Relaxed structures: P-6m2 WC(11-20) on P63/mmc Zr2InN(0001)

2 cells of WC(11-20) on 3 of Zr2InN(0001), with [1-101] along [1-100]; the film is strained by +0.4% and −2.1% in the plane and +0.5% along its normal. The learned potential PET-MAD placed the film on the substrate, for up to three pairs of terminations. DFT then relaxed up to 6 Å on each side of the interface, with the rest of the substrate held and the rest of the film rigid, and the same atoms of each slab alone.

The interface (16 C, 6 In, 6 N, 16 W and 12 Zr atoms), relaxed in r2SCAN+rVV10:
56
Lattice="0 5.6905 0 -4.9281 -2.8452 0 0 0 38.4" pbc="T T F"
In -3.29 1.886 6.85
In -0.005 1.886 6.85
In -1.647 4.731 6.85
Zr -3.288 -1.897 9.344
Zr -1.645 0.948 9.344
Zr -0.003 3.793 9.344
N -3.286 0 10.566
N 0 0 10.566
N -1.643 2.845 10.566
Zr -1.643 -0.948 11.836
Zr -3.285 1.897 11.836
Zr 0 1.897 11.836
In -3.285 -1.897 14.305
In -1.643 0.948 14.305
In 0 3.794 14.305
Zr -4.916 -0.984 16.774
Zr -3.273 1.903 16.776
Zr -1.662 4.728 16.775
N -4.886 -2.811 18.007
N -3.273 -0.018 17.978
N -1.673 2.805 17.976
Zr -4.927 0.951 19.125
Zr -1.629 0.9 19.31
Zr -3.286 -1.879 19.49
C -0.584 4.789 21.359
W -3.465 1.324 21.558
W -1.038 2.711 21.56
C -3.011 3.344 21.612
W -4.707 -2.289 22.87
W -2.239 -0.857 22.874
C -4.292 -0.149 22.939
C -1.826 1.272 22.95
W -3.477 1.281 24.405
W -1.01 2.703 24.404
C -3.075 3.428 24.381
C -0.609 4.849 24.367
W -4.71 -2.275 25.836
W -2.246 -0.852 25.836
C -4.301 -0.137 25.854
C -1.838 1.289 25.852
W -3.478 1.284 27.31
W -1.014 2.707 27.31
C -3.075 3.424 27.306
C -0.611 4.847 27.306
W -4.707 -2.278 28.76
W -2.243 -0.856 28.76
C -4.305 -0.134 28.762
C -1.841 1.289 28.762
C -3.068 3.414 30.237
C -0.604 4.836 30.237
W -3.475 1.279 30.265
W -1.011 2.702 30.265
C -4.247 -0.23 31.547
C -1.783 1.193 31.547
W -4.754 -2.199 31.585
W -2.29 -0.776 31.585

The strained slab of P-6m2 WC(11-20) alone (16 C and 16 W atoms), relaxed in r2SCAN+rVV10:
32
Lattice="0 5.6905 0 -4.9281 -2.8452 0 0 0 23.04" pbc="T T F"
W -3.504 1.318 6.504
W -1.04 2.741 6.504
C -2.997 3.285 6.554
C -0.533 4.708 6.554
W -4.696 -2.306 7.869
W -2.232 -0.883 7.869
C -4.283 -0.178 7.873
C -1.819 1.244 7.873
W -3.467 1.251 9.342
W -1.003 2.674 9.342
C -3.06 3.392 9.339
C -0.596 4.815 9.339
W -4.701 -2.301 10.792
W -2.237 -0.878 10.792
C -4.292 -0.164 10.8
C -1.828 1.258 10.8
W -3.467 1.255 12.257
W -1.003 2.678 12.257
C -3.064 3.395 12.253
C -0.6 4.818 12.253
W -4.696 -2.307 13.707
W -2.232 -0.885 13.707
C -4.294 -0.163 13.709
C -1.83 1.26 13.709
W -3.464 1.25 15.213
W -1 2.673 15.213
C -3.057 3.385 15.184
C -0.593 4.807 15.184
W -4.743 -2.228 16.532
W -2.279 -0.805 16.532
C -4.237 -0.259 16.494
C -1.773 1.164 16.494
